Relaxed structures from a DFT study of interstitial H near the interface of SiO2 on Si0.75Ge0.25(001) strained to Si

They can include metastable forms and reference structures, such as a clean host or a free molecule. Learned potentials proposed many of the starting structures, and made any amorphous part.

A periodic cell (Ge40H13O138Si226, charge -1), relaxed in HSE06:
417
Lattice="10.8886 10.8886 0 -10.8886 10.8886 0 0.5327 0.1803 30.2467" pbc="T T T"
O -8.065 8.193 0.173
O 2.823 8.192 0.172
O -2.557 2.707 0.273
O -2.558 13.594 0.273
Si 1.668 7.095 0.614
Si -6.945 9.314 0.647
Si 3.944 9.312 0.648
Si -6.472 15.01 0.645
Si 4.416 15.011 0.644
Si 1.668 17.986 0.615
Si -9.596 12.158 0.721
Si 1.291 12.156 0.719
Si -3.424 7.374 0.778
Si -1.734 9.104 0.753
Si -3.635 12.45 0.777
Si 7.256 12.45 0.778
Si -3.423 18.262 0.788
Si -1.732 19.996 0.764
Si -1.441 3.775 0.855
Si -1.442 14.663 0.855
Si 2.83 5.418 1.863
Si 2.831 16.308 1.862
Si -2.564 5.52 1.986
Si -5.295 8.199 1.953
Si 0.097 8.2 1.975
Si 5.589 8.2 1.958
Si -8.062 10.915 1.987
Si 2.827 10.917 1.985
Si -2.562 16.405 1.991
Si 0.101 19.088 1.982
Si -2.588 10.843 2.101
Si 8.299 10.848 2.11
Si -5.207 13.65 2.061
Si 5.682 13.652 2.059
Si 0.062 2.605 2.184
Si 0.065 13.494 2.182
Si 1.516 4.064 3.322
Si -6.673 6.78 3.266
Si 4.211 6.777 3.271
Si 1.47 9.545 3.347
Si -6.676 12.29 3.331
Si 4.215 12.289 3.33
Si 1.516 14.957 3.322
Si -3.89 4.148 3.4
Si -1.184 6.804 3.383
Si -9.412 9.545 3.356
Si -4.026 9.547 3.413
Si 6.858 9.549 3.416
Si -3.892 15.032 3.405
Si -1.183 17.689 3.386
Si -1.267 12.165 3.514
Si 9.621 12.172 3.525
Si -8.008 8.165 4.661
Si -2.586 8.184 4.718
Si 2.868 8.17 4.657
Si -8.013 13.639 4.725
Si 2.881 13.645 4.719
Ge 5.539 16.336 4.748
Si -2.587 19.072 4.714
Si -2.579 2.759 4.78
Ge 0.152 5.408 4.76
Ge 0.129 10.82 4.84
Ge -5.372 10.912 4.789
Ge 5.521 10.921 4.793
Si -2.573 13.635 4.775
Ge -5.348 16.338 4.753
Ge 0.16 16.302 4.763
Ge 0.121 21.701 4.844
Ge 1.544 6.826 6.137
Si -6.728 9.503 6.137
Si 4.153 9.504 6.123
Ge 1.541 17.735 6.139
Si -1.218 4.056 6.173
Ge -3.942 6.836 6.152
Si -1.272 9.478 6.191
Ge -9.374 12.273 6.161
Ge -3.955 12.299 6.18
Ge 1.521 12.28 6.156
Ge 6.954 12.293 6.185
Si -1.218 14.94 6.16
Si -6.694 14.965 6.157
Si 4.197 14.967 6.158
Ge -3.941 17.728 6.158
Si -1.281 20.357 6.194
Si -2.576 5.422 7.52
Si -5.346 8.197 7.53
Si 0.119 8.153 7.531
Si 5.511 8.19 7.519
Si -8.042 10.861 7.54
Si -2.59 10.883 7.547
Si 2.853 10.868 7.531
Si 5.555 13.644 7.542
Si -2.583 16.283 7.51
Si 2.873 16.334 7.538
Si 0.102 19.039 7.543
Si 0.118 2.721 7.566
Si 2.876 5.438 7.55
Si 8.297 10.86 7.565
Si -5.341 13.647 7.554
Si 0.125 13.617 7.557
Si -1.212 17.613 8.846
Si 1.518 4.06 8.891
Si -1.235 6.79 8.876
Si 4.208 6.819 8.915
Si -3.969 9.533 8.892
Si 1.487 9.508 8.882
Si 6.848 9.556 8.861
Si 9.636 12.249 8.921
Si -6.707 12.272 8.866
Si -1.253 12.264 8.914
Si 4.183 12.278 8.863
Si -3.946 14.972 8.902
Si 1.522 14.954 8.89
Si 6.956 14.965 8.893
Si 4.201 17.721 8.907
Si 1.472 20.397 8.89
H -1.431 20.236 8.992
Si -2.365 19.277 9.985
Si -2.592 8.159 10.218
Ge 0.123 5.406 10.266
Si 2.854 8.197 10.277
Ge -5.36 10.916 10.265
Ge 0.113 10.862 10.282
Ge 5.5 10.916 10.271
Si -7.982 13.646 10.275
Si -2.591 13.638 10.293
Si 2.883 13.626 10.264
Si 8.301 13.63 10.291
Ge 0.12 16.27 10.274
Ge 5.579 16.328 10.278
Ge -5.255 16.383 10.31
Si 2.846 19.088 10.275
Ge 0.129 21.765 10.305
Si -1.286 9.475 11.632
Ge -3.774 17.849 11.584
Si -1.231 4.064 11.692
Ge -3.913 6.829 11.692
Ge 1.518 6.791 11.678
Si 9.635 9.505 11.683
Si -6.727 9.572 11.67
Si 4.166 9.559 11.687
Ge -9.332 12.277 11.671
Ge -3.998 12.309 11.707
Ge 1.535 12.257 11.673
Ge 6.892 12.295 11.702
Si -6.634 14.988 11.668
Si -1.245 14.957 11.709
Si 4.223 14.957 11.679
Ge 1.504 17.681 11.675
Si 0.156 2.723 13.034
Si 0.049 8.112 13.004
Si -5.341 8.239 12.985
Si 5.585 8.209 12.953
Si -2.657 10.82 12.979
Si 8.228 10.82 13
Si 0.143 13.605 13.034
Si 0.049 18.996 13.027
Si -2.552 5.427 13.086
Si 2.93 5.428 13.061
Si -8.024 10.909 13.129
Si 2.858 10.897 13.128
Si 2.913 16.314 13.059
Si -2.583 16.35 13.058
Si -5.356 13.687 13.158
Si 5.532 13.671 13.155
Si -1.276 12.175 14.241
Si 9.614 12.187 14.239
Si 4.277 6.9 14.345
Si 1.423 9.436 14.315
Si 1.432 20.328 14.316
Si 1.56 4.054 14.39
Si -4.012 9.526 14.411
Si 6.863 9.517 14.409
Si 1.552 14.936 14.391
Si 4.26 17.777 14.357
Si -1.248 6.804 14.482
Si -6.709 12.315 14.55
Si -3.902 15.034 14.479
Si 6.976 15.021 14.488
Si -1.258 17.679 14.482
Si 4.174 12.308 14.55
Si 0.009 10.756 15.583
Si 10.898 10.761 15.577
Si 2.815 8.159 15.691
Si -2.514 13.54 15.677
Si 8.379 13.543 15.684
Si 2.813 19.051 15.701
Ge 0.21 5.417 15.786
Ge -5.12 5.747 15.827
Ge 5.77 5.75 15.823
Si -2.631 8.217 15.792
Si 8.256 8.216 15.789
Ge 0.202 16.3 15.788
Si 3.014 2.974 15.937
Ge -5.305 10.922 15.888
Ge 5.578 10.914 15.888
Si 3.011 13.858 15.935
O 1.061 0.888 16.317
O 1.063 11.772 16.315
Si -0.813 3.634 16.955
Si -0.815 14.511 16.953
Si 4.204 4.611 17.062
Si 1.814 6.578 17.101
Si -6.919 9.617 17.088
Si 3.96 9.617 17.088
Si -1.483 9.757 17.073
Si 9.405 9.757 17.065
Si -3.587 12.058 17.128
Si 7.297 12.055 17.126
Si 4.201 15.494 17.063
Si 1.809 17.46 17.101
Si 0.801 2.025 17.438
O 2.309 2.634 17.438
Si 0.802 12.907 17.439
O 2.31 13.519 17.437
Ge -3.957 7.18 17.496
Ge 6.93 7.184 17.495
O 3.022 5.608 17.633
O -2.521 10.911 17.631
O 8.368 10.912 17.625
O 3.022 16.494 17.633
H -7.85 10.544 17.786
H 3.027 10.539 17.791
H -1.246 4.018 18.31
O -5.871 14.877 18.328
H -1.258 14.889 18.308
O 5.019 14.874 18.328
O 1.093 7.216 18.414
O -0.904 8.964 18.389
O -4.084 12.917 18.425
O 6.804 12.914 18.425
O 1.092 18.102 18.413
O -0.9 19.856 18.383
Si -5.547 8.575 18.614
Si 5.336 8.573 18.611
O 0.301 1.264 18.776
O 0.306 12.143 18.776
O -3.346 4.481 19.148
Si -0.26 7.682 19.147
Si -4.573 14.306 19.088
Si 6.315 14.303 19.088
O -3.347 15.373 19.15
Si -0.262 18.573 19.143
O -1.302 6.43 19.195
O -1.304 17.321 19.192
Si -2.88 6.032 19.377
Si -2.883 16.925 19.376
O -4.952 9.863 19.462
O 5.928 9.864 19.459
O -6.127 7.552 19.769
O 4.756 7.552 19.769
Si 0.023 1.273 20.359
Si 0.026 12.158 20.359
O 0.159 8.168 20.631
O -5.058 14.008 20.585
O 5.831 14.007 20.586
O 0.156 19.058 20.628
O -1.56 12.098 20.735
O 9.326 12.101 20.735
O 0.66 2.633 20.917
O 0.661 13.521 20.914
O -3.14 6.327 20.968
Si -5.25 10.426 20.953
Si 5.634 10.426 20.951
O -10.197 10.808 20.962
O 0.694 10.806 20.966
O -6.245 11.692 21.011
O 4.64 11.692 21.011
O -3.139 17.219 20.968
O -7.639 13.872 21.243
O 3.25 13.875 21.241
Si -6.315 7.691 21.374
Si 4.572 7.691 21.374
Si -6.179 13.248 21.451
Si 4.708 13.248 21.451
O 1.595 4.987 21.65
Si 0.04 9.461 21.589
O -3.853 10.915 21.572
O 7.033 10.916 21.567
O 1.594 15.877 21.648
Si 0.037 20.351 21.585
O 3.052 7.283 21.733
O 3.053 18.171 21.729
Si 1.78 3.368 21.803
O -5.956 9.221 21.784
O 4.931 9.221 21.784
O -1.541 9.728 21.836
O 9.345 9.73 21.833
Si -2.297 11.156 21.839
Si 8.588 11.158 21.836
Si 1.78 14.258 21.801
O -5.349 6.708 22.206
O 5.539 6.708 22.205
Si -3.86 6.127 22.408
Si -3.86 17.017 22.407
Si 2.335 6.098 22.562
Si 2.334 16.987 22.559
O -3.909 4.572 22.873
O -3.909 15.462 22.873
O 0.771 9.182 22.991
O -5.677 13.432 22.98
O 5.209 13.433 22.98
O 0.768 20.073 22.988
O 1.528 2.842 23.305
O -2.149 11.84 23.286
O 8.734 11.84 23.284
O 1.528 13.732 23.303
O 3.473 5.274 23.361
O 3.471 16.163 23.359
O -3.151 6.969 23.597
O -3.153 17.859 23.598
O 1.341 6.725 23.66
O 1.341 17.617 23.657
Si -4.689 14.399 23.822
Si 6.198 14.399 23.823
H 1.969 3.259 24.05
H 1.968 14.149 24.047
Si 0.667 8.097 24.176
Si 0.667 18.988 24.173
O -0.859 7.78 24.509
O -0.859 18.668 24.507
Si -2.8 12.105 24.729
Si 8.087 12.105 24.729
O -3.684 13.456 24.659
O 7.202 13.456 24.66
Si 3.92 5.127 24.894
Si -2.294 7.239 24.941
O -5.561 15.241 24.895
O 5.326 15.242 24.895
Si 3.918 16.017 24.892
Si -2.294 18.128 24.941
O -3.705 10.819 25.164
O 7.182 10.819 25.165
O 1.381 8.668 25.487
O 1.38 19.56 25.483
O 2.739 4.224 25.551
O 4.061 6.575 25.574
O 2.737 15.116 25.551
O 4.06 17.466 25.571
O -1.572 12.35 25.747
O 9.317 12.35 25.746
O -2.144 5.84 25.757
O -2.144 16.73 25.757
O -2.94 8.383 25.897
O 7.951 8.385 25.897
O -5.451 8.837 25.967
O 5.439 8.835 25.968
H -8.044 10.63 26.119
H 2.848 10.627 26.114
Si -4.01 9.571 26.162
Si 6.879 9.571 26.163
O 0.76 2.697 26.399
O 0.76 13.588 26.397
Si -6.348 7.669 26.664
Si 4.543 7.668 26.666
Si -8.742 9.461 26.664
Si 2.15 9.46 26.664
Si -0.734 2.247 26.873
Si 2.032 3.58 26.853
Si -0.734 13.138 26.873
Si 2.032 14.47 26.853
O -1.526 3.627 27.214
Si -1.91 5.206 27.228
O -1.526 14.517 27.214
Si -1.91 16.096 27.228
O -7.651 8.407 27.279
O 3.24 8.408 27.281
O -7.764 13.53 27.575
O 3.125 13.53 27.572
O -3.973 10.2 27.659
O 6.915 10.2 27.661
O 5.305 15.05 27.661
O -5.583 15.051 27.662
O 1.619 4.789 27.827
O -5.496 6.841 27.775
O 5.394 6.842 27.778
O 1.085 9.97 27.771
O 1.62 15.677 27.829
O 1.079 20.854 27.772
O -0.701 6.04 27.938
O -0.7 16.93 27.938
O -5.526 12.349 27.996
O 5.362 12.349 27.999
O -3.283 5.383 28.05
O -0.545 12.082 28.092
O 10.341 12.079 28.092
O -3.282 16.272 28.052
Si -6.318 13.729 28.262
Si 4.569 13.729 28.262
Si -4.861 16.346 28.34
Si 6.026 16.346 28.338
Si -4.738 11.136 28.738
Si 6.152 11.135 28.74
Si 0.58 5.54 28.804
Si 0.132 10.778 28.798
Si 11.02 10.777 28.8
Si 0.58 16.43 28.805
O -0.966 9.756 29.419
O 9.924 9.758 29.429
O 1.393 6.732 29.527
O 1.393 17.621 29.528
H -3.171 7.313 29.592
O -5.78 10.207 29.557
O 5.11 10.206 29.559
H -3.17 18.203 29.601
O -3.668 11.84 29.711
O 7.222 11.839 29.713
O -6.482 14.041 29.841
O 4.403 14.044 29.84
O 0.018 4.472 29.863
O 0.016 15.362 29.864
O -5.108 16.259 29.943
O 5.781 16.259 29.941
H 2.382 2.394 29.999
H 2.379 13.277 29.992
O 0.962 11.249 30.093
O -9.921 11.253 30.09
